Relaxed point defects in Pd12AuSb3 (P4/mmm)

Each is one defect in a periodic cell, named by the atoms that it adds and removes. Nearby atoms may have rearranged, and its site needn't be the most stable one. Unless it was free, the lattice is the bulk crystal's, which may come from another functional.

One interstitial H atom (Au4HPd48Sb12), relaxed in r2SCAN with the lattice free:
65
Lattice="7.9662 0 0 7.9662 7.9662 0 -19.9154 -19.9156 16.3841" pbc="T T T"
Pd 0.016 -0.017 0.023
Pd 3.999 -0.017 0.028
Au 2.015 1.966 0.017
Au 5.982 1.966 0.017
Pd 3.999 3.966 0.023
Au 5.982 5.966 0.017
Au 9.982 5.965 0.017
H 7.982 3.966 1.738
Pd 0.026 -1.997 2.06
Pd 3.988 -2.008 2.052
Pd 2.008 -0.007 2.052
Pd 5.989 -0.028 2.052
Pd 4.009 1.973 2.052
Pd 7.971 1.962 2.06
Pd 5.978 3.976 2.06
Pd 9.986 3.955 2.06
Sb -1.99 -1.995 3.873
Sb 2.021 -1.995 3.873
Sb 2.021 1.96 3.873
Sb 5.976 1.96 3.873
Pd -3.968 -4.001 4.185
Pd 0.016 -4.001 4.201
Pd 0.016 -0.018 4.185
Pd 3.999 -0.018 4.192
Pd -4.416 -5.99 6.131
Pd 0.468 -5.993 6.122
Pd -1.977 -4.453 6.122
Pd 2.008 -3.548 6.122
Pd -0.437 -2.008 6.122
Pd 4.447 -2.011 6.131
Pd 2.005 -0.466 6.131
Pd 5.992 0.431 6.131
Sb -9.939 -9.974 8.223
Sb -5.958 -9.979 8.223
Pd -7.951 -7.984 8.22
Pd -3.968 -7.984 8.222
Sb -5.962 -5.993 8.223
Sb -1.977 -5.989 8.223
Pd -3.968 -4.001 8.22
Pd 0.016 -4.001 8.215
Pd -5.96 -12.419 10.315
Pd -9.941 -11.515 10.315
Pd -7.499 -9.976 10.315
Pd -4.419 -9.974 10.316
Pd -1.977 -8.435 10.316
Pd -5.958 -7.533 10.316
Pd -3.516 -5.993 10.316
Pd -0.436 -5.991 10.315
Pd -11.934 -11.967 12.246
Pd -7.951 -7.984 12.246
Pd -7.951 -11.967 12.251
Pd -3.968 -7.984 12.253
Sb -13.925 -13.958 12.578
Sb -9.942 -13.958 12.578
Sb -9.942 -9.975 12.578
Sb -5.959 -9.975 12.578
Pd -13.931 -15.957 14.377
Pd -9.936 -15.943 14.376
Pd -11.941 -13.952 14.377
Pd -7.944 -13.957 14.38
Pd -9.941 -11.974 14.38
Pd -5.96 -11.96 14.38
Pd -7.958 -9.976 14.38
Pd -3.961 -9.981 14.377
Pd -11.934 -15.95 16.369

One interstitial B atom (Au5BPd60Sb15), relaxed in r2SCAN with the lattice free:
81
Lattice="0.0011 0.0005 -15.9935 8.0513 -4.0282 15.9931 -4.0274 -8.0561 15.9941" pbc="T T T"
Pd 0.024 -2 -9.985
Sb 2.006 -1.993 -8.009
Pd 0.032 -1.992 -6.008
Pd -2 -4.016 -5.9
Pd 0.123 -4.028 -4.085
Sb 2.088 -2.066 -3.884
Pd -2.005 -4.021 -2.031
Pd 2.047 -4.011 -1.957
Pd 0.005 -2.059 -2.003
Au -2.002 -6.004 0.026
Au 2.024 -6.035 0.002
Pd 0.004 -4.009 0.018
Pd 4.056 -4.015 0.015
Au 2.05 -2.009 0.025
Pd -1.974 -8.05 2.024
Pd 0.007 -6.019 1.986
Pd 4.043 -6.04 1.978
Pd 2.035 -4.015 1.972
Pd 0.002 -2.031 2.036
Pd -2.001 -4.02 2.058
Pd 6.026 -4.012 2.059
Sb -1.991 -6.031 3.844
Sb 2.016 -6.038 3.793
Sb 6.042 -6.032 3.848
Sb 2.029 -2.012 3.835
Pd -3.973 -8.061 4.049
Pd 0.036 -7.966 4.079
Pd 0.123 -4.053 4.087
Pd 3.949 -4.119 4.085
Pd -1.998 -4.013 5.88
Pd 6.052 -4.023 5.931
Pd -2.007 -8.037 6.035
Pd 2.032 -8.051 6.083
Pd 0.014 -6.036 6.088
Pd 4.042 -6.029 6.132
Pd 2.025 -4.02 6.151
Pd -0.008 -8.162 7.997
Pd 4.159 -8.126 7.998
Sb -1.999 -6.056 7.983
Sb 2.015 -6.049 7.982
Sb 6.057 -5.999 7.984
Pd -0.136 -3.98 7.998
Pd 4.152 -3.883 8.001
Pd 2.03 -4.023 9.843
Pd -2.014 -8.025 9.947
Pd 2.023 -8.042 9.91
Pd 0.022 -6.029 9.906
Pd 4.038 -6.036 9.859
Pd -0.001 -10.061 10.087
Pd 6.063 -4.033 10.077
Pd 0.001 -7.961 11.916
Pd 3.946 -8 11.92
Pd 3.965 -4.128 11.911
Pd -3.95 -8.065 11.977
Sb 1.959 -9.991 12.09
Sb 5.984 -6.093 12.097
Sb -1.94 -5.966 12.102
Sb 2.01 -6.039 12.223
Pd 0.015 -10.064 13.963
Pd 4.026 -10.008 13.976
Pd 1.993 -8.053 14.022
Pd -1.946 -8.043 14.012
Pd 4.043 -6.056 14.031
Pd 0.002 -6.004 14.025
Pd 5.999 -4.019 13.955
B -4.012 -8.047 14.15
Au 2.002 -10.06 16.017
Pd 4.037 -8.058 16.011
Pd 0.007 -8.049 16.014
Au 6.044 -6.054 16.017
Pd 4.027 -12.073 16.135
Pd 0.016 -10.064 18.049
Pd 4.037 -10.036 18.041
Pd 2.012 -8.051 17.981
Sb 2.025 -10.048 19.848
Pd 3.956 -7.977 20.069
Pd -0.003 -10.063 21.884
Pd 4.037 -10.062 21.961
Pd 3.975 -12.055 23.994
Sb 2.061 -10.049 23.977
Pd 4.022 -10.071 26.023
